Relaxed structures from a DFT study of RuCl2(CO)2 adsorbed on Ru(0001) precovered with 4.9 I per nm²

They can include metastable forms and reference structures, such as a clean host or a free molecule. Learned potentials proposed many of the starting structures, and made any amorphous part.

A slab (C2Cl2I5O2Ru65), relaxed in rev-vdW-DF2 with the first 32 atoms held:
76
Lattice="10.8425 0 0 -5.4212 9.3898 0 0 0 25" pbc="T T F"
Ru 0 1.565 6
Ru 2.711 1.565 6
Ru 5.421 1.565 6
Ru 8.132 1.565 6
Ru -1.355 3.912 6
Ru 1.355 3.912 6
Ru 4.066 3.912 6
Ru 6.777 3.912 6
Ru -2.711 6.26 6
Ru 0 6.26 6
Ru 2.711 6.26 6
Ru 5.421 6.26 6
Ru -4.066 8.607 6
Ru -1.355 8.607 6
Ru 1.355 8.607 6
Ru 4.066 8.607 6
Ru 1.355 0.783 8.138
Ru 4.066 0.783 8.138
Ru 6.777 0.783 8.138
Ru 9.487 0.783 8.138
Ru 0 3.13 8.138
Ru 2.711 3.13 8.138
Ru 5.421 3.13 8.138
Ru 8.132 3.13 8.138
Ru -1.355 5.477 8.138
Ru 1.355 5.477 8.138
Ru 4.066 5.477 8.138
Ru 6.777 5.477 8.138
Ru -2.711 7.825 8.138
Ru 0 7.825 8.138
Ru 2.711 7.825 8.138
Ru 5.421 7.825 8.138
Ru 0.002 1.569 10.253
Ru 2.718 1.571 10.268
Ru 5.431 1.557 10.26
Ru 8.136 1.564 10.261
Ru -1.353 3.914 10.258
Ru 1.363 3.908 10.267
Ru 4.067 3.915 10.285
Ru 6.778 3.918 10.263
Ru -2.708 6.264 10.272
Ru 0.015 6.258 10.28
Ru 2.714 6.267 10.284
Ru 5.416 6.258 10.276
Ru -4.056 8.602 10.264
Ru -1.35 8.587 10.268
Ru 1.368 8.596 10.273
Ru 4.068 8.592 10.26
Ru 1.349 0.789 12.297
Ru 4.084 0.778 12.293
Ru 6.803 0.774 12.318
Ru 9.482 0.776 12.306
Ru 0.001 3.128 12.299
Ru 5.426 3.108 12.311
Ru 8.131 3.115 12.321
Ru -1.378 5.483 12.313
Ru 6.792 5.48 12.316
Ru -2.729 7.843 12.341
Ru 5.428 7.836 12.33
Ru 2.709 3.118 12.359
Ru 1.375 5.486 12.356
Ru 4.082 5.492 12.371
Ru 0.013 7.824 12.36
Ru 2.709 7.79 12.357
I 8.2 1.526 14.548
I 4.356 2.089 14.603
I -4.148 8.805 14.578
I 0.941 3.969 14.656
I -2.742 5.35 14.685
Cl 4.259 5.519 14.77
Cl 0.095 7.846 14.761
Ru 2.165 6.657 15.01
C 3.163 7.974 15.806
O 3.854 8.62 16.481
C 1.767 6.1 16.768
O 1.547 5.837 17.871

A slab (C2Cl2I5O2Ru65), relaxed in rev-vdW-DF2 with the first 32 atoms held:
76
Lattice="10.8425 0 0 -5.4212 9.3898 0 0 0 25" pbc="T T F"
Ru 0 1.565 6
Ru 2.711 1.565 6
Ru 5.421 1.565 6
Ru 8.132 1.565 6
Ru -1.355 3.912 6
Ru 1.355 3.912 6
Ru 4.066 3.912 6
Ru 6.777 3.912 6
Ru -2.711 6.26 6
Ru 0 6.26 6
Ru 2.711 6.26 6
Ru 5.421 6.26 6
Ru -4.066 8.607 6
Ru -1.355 8.607 6
Ru 1.355 8.607 6
Ru 4.066 8.607 6
Ru 1.355 0.783 8.138
Ru 4.066 0.783 8.138
Ru 6.777 0.783 8.138
Ru 9.487 0.783 8.138
Ru 0 3.13 8.138
Ru 2.711 3.13 8.138
Ru 5.421 3.13 8.138
Ru 8.132 3.13 8.138
Ru -1.355 5.477 8.138
Ru 1.355 5.477 8.138
Ru 4.066 5.477 8.138
Ru 6.777 5.477 8.138
Ru -2.711 7.825 8.138
Ru 0 7.825 8.138
Ru 2.711 7.825 8.138
Ru 5.421 7.825 8.138
Ru -1.354 3.895 10.243
Ru 0.004 1.563 10.256
Ru 2.718 1.56 10.258
Ru 5.427 1.558 10.271
Ru 8.129 1.563 10.259
Ru 1.347 3.917 10.251
Ru 4.072 3.91 10.254
Ru 6.784 3.919 10.275
Ru -2.709 6.271 10.281
Ru -0.001 6.268 10.28
Ru 2.716 6.261 10.258
Ru 5.441 6.255 10.284
Ru -4.045 8.591 10.285
Ru -1.365 8.594 10.306
Ru 1.35 8.603 10.265
Ru 4.067 8.606 10.272
Ru 1.349 0.785 12.303
Ru 4.054 0.81 12.328
Ru 6.803 0.788 12.316
Ru 9.508 0.798 12.318
Ru 0.001 3.144 12.319
Ru 2.705 3.139 12.288
Ru 5.401 3.143 12.319
Ru 8.136 3.101 12.321
Ru -1.355 5.489 12.302
Ru 1.359 5.469 12.31
Ru 4.059 5.478 12.303
Ru 2.719 7.815 12.311
Ru 5.429 7.801 12.337
Ru 6.796 5.469 12.372
Ru 0.027 7.84 12.372
Ru -2.701 7.876 12.502
I 0.05 0.876 14.622
I 3.902 2.506 14.56
I 0.25 4.592 14.641
I 3.906 6.874 14.58
I 7.466 1.876 14.695
Cl 7.124 5.344 14.744
Cl 0.27 8.021 14.746
C -2.617 8.274 14.666
Ru -1.666 6.596 14.791
O -2.874 9.147 15.43
C -1.737 6.56 16.677
O -1.837 6.566 17.828

A slab (C2Cl2I5O2Ru65), relaxed in rev-vdW-DF2 with the first 32 atoms held:
76
Lattice="10.8425 0 0 -5.4212 9.3898 0 0 0 25" pbc="T T F"
Ru 0 1.565 6
Ru 2.711 1.565 6
Ru 5.421 1.565 6
Ru 8.132 1.565 6
Ru -1.355 3.912 6
Ru 1.355 3.912 6
Ru 4.066 3.912 6
Ru 6.777 3.912 6
Ru -2.711 6.26 6
Ru 0 6.26 6
Ru 2.711 6.26 6
Ru 5.421 6.26 6
Ru -4.066 8.607 6
Ru -1.355 8.607 6
Ru 1.355 8.607 6
Ru 4.066 8.607 6
Ru 1.355 0.783 8.138
Ru 4.066 0.783 8.138
Ru 6.777 0.783 8.138
Ru 9.487 0.783 8.138
Ru 0 3.13 8.138
Ru 2.711 3.13 8.138
Ru 5.421 3.13 8.138
Ru 8.132 3.13 8.138
Ru -1.355 5.477 8.138
Ru 1.355 5.477 8.138
Ru 4.066 5.477 8.138
Ru 6.777 5.477 8.138
Ru -2.711 7.825 8.138
Ru 0 7.825 8.138
Ru 2.711 7.825 8.138
Ru 5.421 7.825 8.138
Ru 2.712 1.553 10.25
Ru -0.006 1.567 10.266
Ru 5.425 1.565 10.257
Ru 8.134 1.557 10.287
Ru -1.352 3.916 10.266
Ru 1.353 3.903 10.264
Ru 4.074 3.909 10.257
Ru 6.778 3.901 10.259
Ru -2.705 6.264 10.263
Ru 0.007 6.271 10.266
Ru 2.715 6.269 10.266
Ru 5.426 6.259 10.27
Ru -4.075 8.606 10.272
Ru -1.341 8.601 10.278
Ru 1.375 8.599 10.287
Ru 4.059 8.599 10.283
Ru 1.357 0.795 12.302
Ru 4.053 0.788 12.306
Ru -0.012 3.139 12.327
Ru 2.707 3.121 12.29
Ru 5.422 3.116 12.305
Ru 8.151 3.154 12.327
Ru -1.349 5.486 12.307
Ru 1.372 5.476 12.308
Ru 4.062 5.476 12.335
Ru 6.778 5.476 12.302
Ru -2.703 7.843 12.319
Ru 5.407 7.783 12.345
Ru 6.775 0.765 12.36
Ru 9.502 0.767 12.362
Ru 0.017 7.809 12.371
Ru 2.712 7.851 12.372
I 2.655 0.234 14.568
I -1.266 4.092 14.582
I 2.599 4.494 14.56
I 6.162 2.157 14.701
I 6.075 6.426 14.673
Cl 9.63 0.66 14.766
Cl 0.089 7.679 14.774
Ru 2.124 8.911 15.029
C 2.973 7.55 15.908
O 3.471 6.81 16.651
C 7.148 0.136 16.769
O 6.943 0.432 17.867

A slab (C2Cl2I5O2Ru65), relaxed in rev-vdW-DF2 with the first 32 atoms held:
76
Lattice="10.8425 0 0 -5.4212 9.3898 0 0 0 25" pbc="T T F"
Ru 0 1.565 6
Ru 2.711 1.565 6
Ru 5.421 1.565 6
Ru 8.132 1.565 6
Ru -1.355 3.912 6
Ru 1.355 3.912 6
Ru 4.066 3.912 6
Ru 6.777 3.912 6
Ru -2.711 6.26 6
Ru 0 6.26 6
Ru 2.711 6.26 6
Ru 5.421 6.26 6
Ru -4.066 8.607 6
Ru -1.355 8.607 6
Ru 1.355 8.607 6
Ru 4.066 8.607 6
Ru 1.355 0.783 8.138
Ru 4.066 0.783 8.138
Ru 6.777 0.783 8.138
Ru 9.487 0.783 8.138
Ru 0 3.13 8.138
Ru 2.711 3.13 8.138
Ru 5.421 3.13 8.138
Ru 8.132 3.13 8.138
Ru -1.355 5.477 8.138
Ru 1.355 5.477 8.138
Ru 4.066 5.477 8.138
Ru 6.777 5.477 8.138
Ru -2.711 7.825 8.138
Ru 0 7.825 8.138
Ru 2.711 7.825 8.138
Ru 5.421 7.825 8.138
Ru 0.005 1.57 10.254
Ru 2.715 1.564 10.262
Ru 5.419 1.556 10.261
Ru 8.134 1.569 10.265
Ru -1.353 3.908 10.27
Ru 1.36 3.915 10.26
Ru 4.072 3.918 10.262
Ru 6.783 3.915 10.283
Ru -2.704 6.269 10.284
Ru -0.006 6.257 10.279
Ru 2.717 6.263 10.271
Ru 5.436 6.258 10.277
Ru -4.059 8.591 10.258
Ru -1.359 8.595 10.274
Ru 1.358 8.588 10.268
Ru 4.068 8.604 10.263
Ru 1.365 0.777 12.303
Ru 4.042 0.772 12.319
Ru 6.766 0.779 12.293
Ru 9.499 0.791 12.298
Ru 0.001 3.128 12.304
Ru 2.716 3.116 12.322
Ru 5.422 3.107 12.311
Ru 8.134 3.117 12.348
Ru 1.385 5.484 12.313
Ru 4.059 5.481 12.315
Ru 2.733 7.844 12.336
Ru 5.42 7.836 12.33
Ru -1.37 5.484 12.36
Ru 6.768 5.49 12.37
Ru -2.704 7.789 12.359
Ru -0.006 7.823 12.361
I 2.652 1.517 14.547
I 6.505 2.099 14.601
I 4.152 8.801 14.577
I -0.908 3.982 14.673
I 2.759 5.336 14.68
Cl 6.597 5.525 14.769
Cl -0.079 7.845 14.762
Ru -2.148 6.654 15.016
C -3.145 7.972 15.814
O -3.834 8.616 16.491
C -1.751 6.102 16.775
O -1.527 5.839 17.878

A slab (C2Cl2I5O2Ru65), relaxed in rev-vdW-DF2 with the first 32 atoms held:
76
Lattice="10.8425 0 0 -5.4212 9.3898 0 0 0 25" pbc="T T F"
Ru 0 1.565 6
Ru 2.711 1.565 6
Ru 5.421 1.565 6
Ru 8.132 1.565 6
Ru -1.355 3.912 6
Ru 1.355 3.912 6
Ru 4.066 3.912 6
Ru 6.777 3.912 6
Ru -2.711 6.26 6
Ru 0 6.26 6
Ru 2.711 6.26 6
Ru 5.421 6.26 6
Ru -4.066 8.607 6
Ru -1.355 8.607 6
Ru 1.355 8.607 6
Ru 4.066 8.607 6
Ru 1.355 0.783 8.138
Ru 4.066 0.783 8.138
Ru 6.777 0.783 8.138
Ru 9.487 0.783 8.138
Ru 0 3.13 8.138
Ru 2.711 3.13 8.138
Ru 5.421 3.13 8.138
Ru 8.132 3.13 8.138
Ru -1.355 5.477 8.138
Ru 1.355 5.477 8.138
Ru 4.066 5.477 8.138
Ru 6.777 5.477 8.138
Ru -2.711 7.825 8.138
Ru 0 7.825 8.138
Ru 2.711 7.825 8.138
Ru 5.421 7.825 8.138
Ru -0.001 1.56 10.273
Ru 2.713 1.554 10.262
Ru 5.417 1.561 10.258
Ru 8.138 1.563 10.29
Ru -1.352 3.913 10.271
Ru 1.358 3.903 10.271
Ru 4.07 3.911 10.255
Ru 6.779 3.897 10.261
Ru -2.706 6.258 10.26
Ru 0.002 6.271 10.266
Ru 2.715 6.274 10.256
Ru 5.428 6.263 10.258
Ru -4.069 8.611 10.273
Ru -1.342 8.602 10.28
Ru 1.372 8.597 10.284
Ru 4.056 8.601 10.283
Ru 1.37 0.8 12.322
Ru 4.042 0.786 12.326
Ru 6.78 0.758 12.345
Ru -0.009 3.141 12.324
Ru 2.72 3.132 12.32
Ru 5.416 3.122 12.299
Ru 8.141 3.153 12.346
Ru -1.347 5.474 12.311
Ru 1.377 5.497 12.302
Ru 4.064 5.492 12.303
Ru 6.771 5.468 12.296
Ru -2.717 7.799 12.316
Ru 5.417 7.802 12.328
Ru 9.508 0.774 12.364
Ru 0.011 7.82 12.368
Ru 2.712 7.859 12.374
I 2.789 4.755 14.533
I 6.42 2.326 14.643
I -0.997 4.207 14.642
I 6.706 6.852 14.568
I 2.678 0.931 14.689
Cl 9.679 0.755 14.763
Cl 0.082 7.847 14.77
Ru 2.156 9.031 15.014
C 3.155 7.703 15.795
O 3.848 7.057 16.467
C 7.184 0.186 16.778
O 6.966 0.447 17.882
